Relaxed structures: P-6m2 WN(0001) on P63/mmc Ta4AlC3(0001)

16 cells of WN(0001) on 13 of Ta4AlC3(0001), with [2-1-10] along [7-5-20]; the film is strained by −1.2% and −1.2% in the plane and +1.1% along its normal. The learned potential PET-MAD placed the film on the substrate, for up to three pairs of terminations. DFT then relaxed up to 6 Å on each side of the interface, with the rest of the substrate held and the rest of the film rigid, and the same atoms of each slab alone.

The interface (13 Al, 39 C, 64 N, 52 Ta and 64 W atoms), relaxed in r2SCAN+rVV10:
232
Lattice="-3.1185 10.8026 0 -7.7961 -8.102 0 0 0 35.84" pbc="T T F"
Al -7.796 -4.505 6.875
Al -4.677 -4.505 6.875
Al -9.355 -1.805 6.875
Al -6.237 -1.805 6.875
Al -3.118 -1.805 6.875
Al -7.796 0.896 6.875
Al -4.677 0.896 6.875
Al -1.559 0.896 6.875
Al -9.355 3.597 6.875
Al -6.236 3.597 6.875
Al -3.118 3.597 6.875
Al -4.677 6.297 6.875
Al -3.118 8.998 6.875
Ta -6.241 -5.397 9.068
Ta -7.8 -2.697 9.068
Ta -4.681 -2.697 9.068
Ta -9.359 0.004 9.068
Ta -6.241 0.004 9.068
Ta -3.122 0.004 9.068
Ta -0.004 0.004 9.068
Ta -7.8 2.705 9.068
Ta -4.681 2.705 9.068
Ta -1.563 2.705 9.068
Ta -6.241 5.405 9.068
Ta -3.122 5.405 9.068
Ta -4.681 8.106 9.068
C -7.798 -6.301 10.261
C -6.239 -3.6 10.261
C -7.798 -0.899 10.261
C -4.68 -0.899 10.261
C -1.561 -0.899 10.261
C -9.357 1.801 10.261
C -6.239 1.801 10.261
C -3.12 1.801 10.261
C -7.798 4.502 10.261
C -4.68 4.502 10.261
C -1.561 4.502 10.261
C -6.239 7.203 10.261
C -3.12 7.203 10.261
Ta -7.797 -4.502 11.548
Ta -4.679 -4.502 11.548
Ta -9.357 -1.801 11.548
Ta -6.238 -1.801 11.548
Ta -3.12 -1.801 11.548
Ta -7.797 0.899 11.548
Ta -4.679 0.899 11.548
Ta -1.56 0.899 11.548
Ta -9.357 3.6 11.548
Ta -6.238 3.6 11.548
Ta -3.12 3.6 11.548
Ta -4.679 6.3 11.548
Ta -3.12 9.001 11.548
C -6.228 -5.412 12.862
C -7.797 -2.701 12.852
C -4.678 -2.703 12.852
C -9.37 -0.004 12.864
C -6.238 -0.001 12.853
C -3.115 0.012 12.863
C 0 -0.001 12.871
C -7.795 2.694 12.868
C -4.672 2.704 12.871
C -1.555 2.705 12.867
C -6.236 5.393 12.872
C -3.125 5.403 12.873
C -4.684 8.104 12.866
Ta -7.786 -6.289 14.207
Ta -6.236 -3.605 14.192
Ta -7.809 -0.897 14.192
Ta -4.675 -0.89 14.19
Ta -1.578 -0.895 14.206
Ta -9.355 1.784 14.207
Ta -6.221 1.805 14.215
Ta -3.097 1.814 14.203
Ta -7.798 4.474 14.202
Ta -4.681 4.504 14.234
Ta -1.572 4.514 14.217
Ta -6.247 7.185 14.214
Ta -3.147 7.213 14.202
C -7.776 -4.466 15.449
C -6.238 -1.799 15.407
C -3.158 -1.796 15.449
C -4.706 -4.511 15.463
C -9.353 -1.773 15.464
C -7.783 0.866 15.451
C -4.659 0.881 15.463
C -1.538 0.934 15.497
C -6.205 3.549 15.523
C -9.339 3.566 15.498
C -3.094 3.656 15.522
C -4.745 6.298 15.517
C -3.161 9.005 15.498
Ta -6.278 -5.431 16.704
Ta -7.773 -2.652 16.656
Ta -4.732 -2.706 16.656
Ta -6.21 -0.048 16.658
Ta -3.069 -0.02 16.706
Ta -0.004 0 16.705
Ta -9.369 0.051 16.706
Ta -7.783 2.623 16.709
Ta -4.543 2.625 16.703
Ta -1.5 2.755 16.711
Ta -6.37 5.32 16.698
Ta -3.128 5.557 16.701
Ta -4.756 8.118 16.709
W -7.455 -6.498 19.111
W -5.408 -4.399 19.12
W -8.192 -3.875 19.114
W -3.453 -2.478 19.102
W -6.23 -1.808 19.143
W -8.883 -1.212 19.116
W -1.545 -0.527 19.107
W -4.386 0.198 19.117
W -7.026 0.938 19.108
W -9.664 1.618 19.112
W -2.476 2.144 19.141
W -7.781 3.791 19.138
W -3.717 7.572 19.136
W -3.075 4.824 19.245
W -5.737 5.708 19.242
W -5.16 2.959 19.258
N -5.872 -6.033 20.63
N -6.638 -3.391 20.613
N -9.323 -2.738 20.645
N -4.652 -1.373 20.612
N -7.386 -0.657 20.61
N -10.054 0.006 20.633
N -2.74 0.605 20.634
N -5.479 1.346 20.647
N -8.175 2.08 20.63
N -10.9 2.694 20.585
N -0.814 2.656 20.624
N -6.976 6.778 20.645
N -5 8.747 20.627
N -3.53 3.299 20.712
N -6.255 4.119 20.709
N -4.186 6.07 20.706
W -7.409 -6.533 22.032
W -5.451 -4.491 22.035
W -8.177 -3.859 22.039
W -3.47 -2.47 22.037
W -6.228 -1.805 22.037
W -8.928 -1.125 22.037
W -1.536 -0.476 22.031
W -4.284 0.203 22.038
W -7.02 0.91 22.036
W -9.718 1.588 22.032
W -2.328 2.201 22.059
W -5.076 2.912 22.08
W -7.806 3.626 22.058
W -3.082 4.928 22.078
W -5.823 5.648 22.078
W -3.844 7.658 22.054
N -5.84 -6.066 23.497
N -8.556 -5.408 23.503
N -6.611 -3.373 23.489
N -9.332 -2.698 23.505
N -4.665 -1.355 23.489
N -7.389 -0.674 23.493
N -10.108 0 23.503
N -2.713 0.659 23.504
N -5.444 1.342 23.497
N -8.176 2.03 23.497
N -10.9 2.7 23.499
N -3.492 3.366 23.502
N -6.222 4.058 23.498
N -4.263 6.077 23.501
N -7.003 6.758 23.498
N -5.045 8.779 23.504
W -7.389 -6.527 24.946
W -5.441 -4.501 24.946
W -8.169 -3.826 24.946
W -3.491 -2.476 24.946
W -6.22 -1.8 24.946
W -8.949 -1.125 24.946
W -1.542 -0.45 24.946
W -4.271 0.225 24.946
W -7 0.9 24.946
W -9.728 1.575 24.946
W -2.322 2.251 24.946
W -5.051 2.926 24.946
W -7.779 3.601 24.946
W -3.102 4.951 24.946
W -5.83 5.626 24.946
W -3.881 7.652 24.946
N -8.558 -5.399 26.332
N -6.609 -3.374 26.332
N -9.338 -2.699 26.332
N -4.66 -1.348 26.332
N -7.389 -0.673 26.332
N -10.117 0.002 26.332
N -2.711 0.677 26.332
N -5.44 1.352 26.332
N -8.168 2.027 26.332
N -10.897 2.703 26.332
N -3.491 3.378 26.332
N -6.219 4.053 26.332
N -8.948 4.728 26.332
N -4.27 6.078 26.332
N -6.999 6.754 26.332
N -5.05 8.779 26.332
W -7.389 -6.519 27.862
W -5.441 -4.494 27.862
W -8.169 -3.819 27.862
W -3.492 -2.468 27.862
W -6.22 -1.793 27.862
W -8.949 -1.118 27.862
W -1.542 -0.443 27.862
W -4.271 0.232 27.862
W -7 0.907 27.862
W -9.728 1.583 27.862
W -2.322 2.258 27.862
W -5.051 2.933 27.862
W -7.779 3.608 27.862
W -3.102 4.958 27.862
W -5.83 5.634 27.862
W -3.881 7.659 27.862
N -8.559 -5.393 29.006
N -6.61 -3.367 29.006
N -9.339 -2.692 29.006
N -4.661 -1.342 29.006
N -7.39 -0.667 29.006
N -10.119 0.008 29.006
N -2.712 0.684 29.006
N -5.441 1.359 29.006
N -8.17 2.034 29.006
N -10.898 2.709 29.006
N -3.492 3.384 29.006
N -6.221 4.059 29.006
N -8.949 4.735 29.006
N -4.271 6.085 29.006
N -7 6.76 29.006
N -5.051 8.786 29.006

The strained slab of P-6m2 WN(0001) alone (64 N and 64 W atoms), relaxed in r2SCAN+rVV10:
128
Lattice="-3.1185 10.8026 0 -7.7961 -8.102 0 0 0 23.04" pbc="T T F"
W -7.395 -6.549 6.582
W -5.446 -4.524 6.582
W -8.174 -3.847 6.582
W -3.497 -2.498 6.582
W -6.225 -1.822 6.582
W -8.954 -1.147 6.582
W -1.548 -0.472 6.582
W -4.276 0.203 6.582
W -7.005 0.878 6.582
W -9.734 1.554 6.582
W -2.327 2.229 6.582
W -5.056 2.904 6.582
W -7.784 3.579 6.582
W -3.107 4.929 6.582
W -5.835 5.605 6.582
W -3.887 7.63 6.582
N -8.566 -5.431 8.024
N -6.617 -3.405 8.024
N -9.346 -2.73 8.024
N -4.668 -1.38 8.024
N -7.397 -0.705 8.024
N -10.125 -0.03 8.024
N -2.719 0.646 8.024
N -5.448 1.321 8.024
N -8.176 1.996 8.024
N -10.905 2.671 8.024
N -3.498 3.346 8.024
N -6.227 4.021 8.024
N -8.956 4.697 8.024
N -4.278 6.047 8.024
N -7.007 6.722 8.024
N -5.058 8.748 8.024
W -7.393 -6.542 9.448
W -5.444 -4.516 9.447
W -8.173 -3.841 9.448
W -3.495 -2.491 9.448
W -6.224 -1.815 9.448
W -8.952 -1.14 9.448
W -1.546 -0.465 9.448
W -4.275 0.21 9.448
W -7.003 0.885 9.448
W -9.732 1.56 9.448
W -2.326 2.236 9.448
W -5.054 2.911 9.448
W -7.783 3.586 9.448
W -3.105 4.936 9.448
W -5.834 5.611 9.448
W -3.885 7.637 9.448
N -8.56 -5.404 10.906
N -6.611 -3.378 10.906
N -9.339 -2.703 10.906
N -4.662 -1.353 10.906
N -7.39 -0.678 10.906
N -10.119 -0.003 10.906
N -2.713 0.673 10.906
N -5.441 1.348 10.906
N -8.17 2.023 10.906
N -10.899 2.698 10.906
N -3.492 3.373 10.906
N -6.221 4.048 10.906
N -8.95 4.724 10.906
N -4.272 6.074 10.906
N -7.001 6.749 10.906
N -5.051 8.775 10.906
W -7.39 -6.529 12.354
W -5.441 -4.503 12.354
W -8.17 -3.828 12.354
W -3.492 -2.477 12.354
W -6.221 -1.802 12.354
W -8.949 -1.127 12.354
W -1.543 -0.452 12.354
W -4.272 0.223 12.354
W -7 0.898 12.354
W -9.729 1.574 12.354
W -2.323 2.249 12.354
W -5.051 2.924 12.354
W -7.78 3.599 12.354
W -3.102 4.949 12.354
W -5.831 5.625 12.354
W -3.882 7.65 12.354
N -8.559 -5.401 13.741
N -6.61 -3.376 13.741
N -9.338 -2.701 13.741
N -4.661 -1.35 13.741
N -7.389 -0.675 13.741
N -10.118 0 13.741
N -2.712 0.675 13.741
N -5.44 1.35 13.741
N -8.169 2.026 13.741
N -10.898 2.701 13.741
N -3.491 3.376 13.741
N -6.22 4.051 13.741
N -8.949 4.726 13.741
N -4.271 6.077 13.741
N -7 6.752 13.741
N -5.051 8.777 13.741
W -7.39 -6.521 15.27
W -5.441 -4.496 15.27
W -8.17 -3.821 15.27
W -3.492 -2.47 15.27
W -6.221 -1.795 15.27
W -8.95 -1.12 15.27
W -1.543 -0.445 15.27
W -4.272 0.23 15.27
W -7 0.906 15.27
W -9.729 1.581 15.27
W -2.323 2.256 15.27
W -5.051 2.931 15.27
W -7.78 3.606 15.27
W -3.102 4.957 15.27
W -5.831 5.632 15.27
W -3.882 7.657 15.27
N -8.56 -5.395 16.414
N -6.611 -3.369 16.414
N -9.34 -2.694 16.414
N -4.662 -1.344 16.414
N -7.391 -0.668 16.414
N -10.119 0.007 16.414
N -2.713 0.682 16.414
N -5.442 1.357 16.414
N -8.17 2.032 16.414
N -10.899 2.707 16.414
N -3.493 3.382 16.414
N -6.221 4.058 16.414
N -8.95 4.733 16.414
N -4.272 6.083 16.414
N -7.001 6.758 16.414
N -5.052 8.784 16.414

The interface (13 Al, 39 C, 64 N, 52 Ta and 64 W atoms), relaxed in r2SCAN+rVV10:
232
Lattice="-3.1185 10.8026 0 -7.7961 -8.102 0 0 0 34.56" pbc="T T F"
Al -7.796 -4.505 6.536
Al -4.677 -4.505 6.536
Al -9.355 -1.805 6.536
Al -6.237 -1.805 6.536
Al -3.118 -1.805 6.536
Al -7.796 0.896 6.536
Al -4.677 0.896 6.536
Al -1.559 0.896 6.536
Al -9.355 3.597 6.536
Al -6.236 3.597 6.536
Al -3.118 3.597 6.536
Al -4.677 6.297 6.536
Al -3.118 8.998 6.536
Ta -6.241 -5.397 8.729
Ta -7.8 -2.697 8.729
Ta -4.681 -2.697 8.729
Ta -9.359 0.004 8.729
Ta -6.241 0.004 8.729
Ta -3.122 0.004 8.729
Ta -0.004 0.004 8.729
Ta -7.8 2.705 8.729
Ta -4.681 2.705 8.729
Ta -1.563 2.705 8.729
Ta -6.241 5.405 8.729
Ta -3.122 5.405 8.729
Ta -4.681 8.106 8.729
C -7.798 -6.301 9.922
C -6.239 -3.6 9.922
C -7.798 -0.899 9.922
C -4.68 -0.899 9.922
C -1.561 -0.899 9.922
C -9.357 1.801 9.922
C -6.239 1.801 9.922
C -3.12 1.801 9.922
C -7.798 4.502 9.922
C -4.68 4.502 9.922
C -1.561 4.502 9.922
C -6.239 7.203 9.922
C -3.12 7.203 9.922
Ta -7.797 -4.502 11.209
Ta -4.679 -4.502 11.209
Ta -9.357 -1.801 11.209
Ta -6.238 -1.801 11.209
Ta -3.12 -1.801 11.209
Ta -7.797 0.899 11.209
Ta -4.679 0.899 11.209
Ta -1.56 0.899 11.209
Ta -9.357 3.6 11.209
Ta -6.238 3.6 11.209
Ta -3.12 3.6 11.209
Ta -4.679 6.3 11.209
Ta -3.12 9.001 11.209
C -7.792 -8.094 12.534
C -6.249 -5.416 12.529
C -7.807 -2.703 12.534
C -4.692 -2.699 12.516
C -9.351 0.006 12.526
C -6.244 0 12.529
C -3.123 0.014 12.531
C -7.792 2.691 12.528
C -4.668 2.691 12.536
C -1.559 2.7 12.534
C -6.232 5.388 12.517
C -3.103 5.396 12.528
C -4.672 8.112 12.515
Ta -7.808 4.48 13.85
Ta -6.239 7.203 13.832
Ta -3.1 7.202 13.848
Ta -7.827 -6.278 13.898
Ta -6.268 -3.625 13.859
Ta -7.794 -0.918 13.858
Ta -4.687 -0.885 13.852
Ta -1.562 -0.867 13.863
Ta -9.373 1.795 13.858
Ta -6.225 1.806 13.859
Ta -3.074 1.809 13.897
Ta -4.644 4.484 13.864
Ta -1.571 4.454 13.898
C -4.675 -4.509 15.082
C -6.255 -1.815 15.145
C -3.128 -1.805 15.098
C -7.798 0.898 15.125
C -6.224 3.592 15.139
C -4.68 6.304 15.085
C -3.127 9.015 15.149
C -7.773 -4.512 15.247
C -9.356 -1.766 15.171
C -4.718 0.887 15.172
C -1.579 0.873 15.244
C -9.33 3.572 15.174
C -3.133 3.627 15.239
Ta -4.667 -2.705 16.231
Ta -6.256 5.41 16.227
Ta -4.686 8.073 16.228
Ta -6.133 -5.386 16.331
Ta -3.165 -0.093 16.327
Ta -3.19 5.476 16.329
Ta -7.862 -2.661 16.365
Ta -6.333 -0.073 16.437
Ta -9.369 0.109 16.437
Ta -7.687 2.65 16.435
Ta -4.686 2.632 16.361
Ta -10.851 2.724 16.361
Ta -1.573 2.694 16.406
N -7.793 0.9 17.945
N -8.217 -6.559 18.079
N -8.911 -3.848 18.081
N -6.953 -1.79 18.102
N -9.747 -1.183 18.118
N -5.006 0.247 18.113
N -10.538 1.519 18.108
N -3.121 2.299 18.082
N -5.879 2.972 18.107
N -8.617 3.634 18.114
N -6.218 -4.491 18.215
N -2.331 -0.469 18.212
N -3.907 4.957 18.22
N -4.27 -2.486 18.259
N -6.613 5.638 18.262
N -4.683 7.647 18.261
W -7.789 -4.971 19.439
W -8.55 -2.256 19.405
W -6.609 -0.215 19.391
W -9.342 0.433 19.394
W -1.96 1.13 19.433
W -4.679 1.812 19.409
W -7.419 2.475 19.39
W -10.14 3.132 19.407
W -2.707 3.832 19.436
W -5.848 -2.927 19.474
W -3.899 -0.898 19.476
W -5.45 4.491 19.48
W -8.182 5.165 19.474
W -3.493 6.525 19.48
W -6.23 7.198 19.514
W -4.277 9.227 19.477
N -8.943 -3.821 20.848
N -9.699 -1.118 20.847
N -7.79 0.9 20.799
N -3.117 2.263 20.843
N -8.583 3.569 20.837
N -8.187 -6.545 20.856
N -6.247 -4.518 20.896
N -4.294 -2.462 20.91
N -7.017 -1.772 20.852
N -2.337 -0.429 20.889
N -5.085 0.254 20.852
N -10.489 1.572 20.86
N -5.862 2.897 20.866
N -3.873 4.937 20.895
N -6.628 5.608 20.907
N -4.65 7.655 20.908
W -7.813 -4.956 22.34
W -5.854 -2.914 22.346
W -8.562 -2.246 22.328
W -6.637 -0.213 22.33
W -9.328 0.447 22.321
W -1.958 1.142 22.333
W -4.66 1.8 22.332
W -7.427 2.461 22.326
W -10.107 3.146 22.331
W -2.701 3.817 22.341
W -5.468 4.488 22.347
W -3.907 -0.891 22.353
W -8.174 5.156 22.357
W -3.486 6.532 22.358
W -6.226 7.201 22.364
W -4.27 9.233 22.352
N -8.178 -6.517 23.795
N -6.229 -4.492 23.795
N -8.957 -3.816 23.795
N -4.28 -2.466 23.795
N -7.008 -1.791 23.795
N -9.737 -1.116 23.795
N -2.331 -0.44 23.795
N -5.059 0.235 23.795
N -7.788 0.91 23.795
N -10.517 1.585 23.795
N -3.11 2.26 23.795
N -5.839 2.935 23.795
N -8.568 3.611 23.795
N -3.89 4.961 23.795
N -6.619 5.636 23.795
N -4.67 7.662 23.795
W -7.788 -4.936 25.253
W -5.839 -2.91 25.253
W -8.568 -2.235 25.253
W -3.89 -0.885 25.253
W -6.619 -0.21 25.253
W -9.347 0.465 25.253
W -1.941 1.141 25.253
W -4.67 1.816 25.253
W -7.398 2.491 25.253
W -10.127 3.166 25.253
W -2.721 3.841 25.253
W -5.449 4.516 25.253
W -8.178 5.192 25.253
W -3.5 6.542 25.253
W -6.229 7.217 25.253
W -4.28 9.243 25.253
N -8.177 -6.511 26.647
N -6.228 -4.485 26.647
N -8.956 -3.81 26.647
N -4.279 -2.46 26.647
N -7.007 -1.785 26.647
N -9.736 -1.109 26.647
N -2.329 -0.434 26.647
N -5.058 0.241 26.647
N -7.787 0.916 26.647
N -10.515 1.591 26.647
N -3.109 2.266 26.647
N -5.838 2.942 26.647
N -8.566 3.617 26.647
N -3.889 4.967 26.647
N -6.617 5.642 26.647
N -4.668 7.668 26.647
W -7.79 -4.934 28.082
W -5.841 -2.908 28.082
W -8.569 -2.233 28.082
W -3.891 -0.883 28.082
W -6.62 -0.207 28.082
W -9.349 0.468 28.082
W -1.942 1.143 28.082
W -4.671 1.818 28.082
W -7.4 2.493 28.082
W -10.128 3.168 28.082
W -2.722 3.844 28.082
W -5.451 4.519 28.082
W -8.179 5.194 28.082
W -3.502 6.544 28.082
W -6.23 7.219 28.082
W -4.281 9.245 28.082

The strained slab of P-6m2 WN(0001) alone (64 N and 64 W atoms), relaxed in r2SCAN+rVV10:
128
Lattice="-3.1185 10.8026 0 -7.7961 -8.102 0 0 0 23.04" pbc="T T F"
N -8.151 -6.531 6.618
N -6.201 -4.506 6.618
N -8.93 -3.831 6.618
N -4.253 -2.48 6.618
N -6.981 -1.805 6.618
N -9.71 -1.13 6.618
N -2.304 -0.455 6.618
N -5.032 0.22 6.618
N -7.761 0.896 6.618
N -10.489 1.57 6.618
N -3.083 2.246 6.618
N -5.812 2.921 6.618
N -8.54 3.596 6.618
N -3.863 4.947 6.618
N -6.591 5.622 6.618
N -4.642 7.647 6.618
W -7.76 -4.955 7.76
W -5.811 -2.93 7.759
W -8.54 -2.255 7.76
W -3.862 -0.904 7.76
W -6.591 -0.229 7.759
W -9.319 0.446 7.759
W -1.913 1.121 7.76
W -4.642 1.796 7.759
W -7.37 2.471 7.76
W -10.099 3.147 7.759
W -2.693 3.822 7.759
W -5.422 4.497 7.76
W -8.15 5.172 7.759
W -3.472 6.522 7.759
W -6.201 7.198 7.759
W -4.252 9.223 7.76
N -8.151 -6.535 9.284
N -6.202 -4.509 9.284
N -8.931 -3.834 9.284
N -4.253 -2.484 9.284
N -6.982 -1.809 9.284
N -9.711 -1.134 9.284
N -2.304 -0.458 9.284
N -5.033 0.217 9.284
N -7.761 0.892 9.284
N -10.49 1.567 9.284
N -3.084 2.242 9.284
N -5.812 2.917 9.284
N -8.541 3.593 9.284
N -3.864 4.943 9.284
N -6.592 5.618 9.284
N -4.643 7.644 9.284
W -7.761 -4.958 10.678
W -5.813 -2.933 10.678
W -8.541 -2.257 10.678
W -3.864 -0.907 10.678
W -6.592 -0.232 10.678
W -9.321 0.443 10.678
W -1.915 1.119 10.678
W -4.643 1.794 10.678
W -7.372 2.469 10.678
W -10.1 3.144 10.678
W -2.694 3.819 10.678
W -5.423 4.494 10.678
W -8.151 5.169 10.678
W -3.474 6.52 10.678
W -6.202 7.195 10.678
W -4.253 9.22 10.678
N -8.152 -6.533 12.128
N -6.202 -4.508 12.128
N -8.931 -3.833 12.128
N -4.253 -2.482 12.128
N -6.982 -1.807 12.128
N -9.711 -1.132 12.128
N -2.304 -0.457 12.128
N -5.033 0.218 12.128
N -7.762 0.894 12.128
N -10.49 1.569 12.128
N -3.084 2.244 12.128
N -5.813 2.919 12.128
N -8.541 3.594 12.128
N -3.864 4.945 12.128
N -6.592 5.62 12.128
N -4.643 7.645 12.128
W -7.762 -4.952 13.586
W -5.813 -2.927 13.586
W -8.541 -2.252 13.586
W -3.864 -0.901 13.586
W -6.592 -0.226 13.586
W -9.321 0.449 13.586
W -1.915 1.124 13.586
W -4.643 1.799 13.586
W -7.372 2.475 13.586
W -10.101 3.15 13.586
W -2.694 3.825 13.586
W -5.423 4.5 13.586
W -8.152 5.175 13.586
W -3.474 6.526 13.586
W -6.203 7.201 13.586
W -4.253 9.226 13.586
N -8.15 -6.527 14.979
N -6.201 -4.501 14.979
N -8.93 -3.826 14.979
N -4.252 -2.476 14.979
N -6.981 -1.801 14.979
N -9.71 -1.126 14.979
N -2.303 -0.45 14.979
N -5.032 0.225 14.979
N -7.76 0.9 14.979
N -10.489 1.575 14.979
N -3.083 2.25 14.979
N -5.812 2.925 14.979
N -8.54 3.601 14.979
N -3.862 4.951 14.979
N -6.591 5.626 14.979
N -4.642 7.652 14.979
W -7.763 -4.95 16.414
W -5.814 -2.924 16.414
W -8.543 -2.249 16.414
W -3.865 -0.899 16.414
W -6.594 -0.224 16.414
W -9.322 0.451 16.414
W -1.916 1.127 16.414
W -4.645 1.802 16.414
W -7.373 2.477 16.414
W -10.102 3.152 16.414
W -2.696 3.827 16.414
W -5.424 4.502 16.414
W -8.153 5.178 16.414
W -3.475 6.528 16.414
W -6.204 7.203 16.414
W -4.255 9.229 16.414
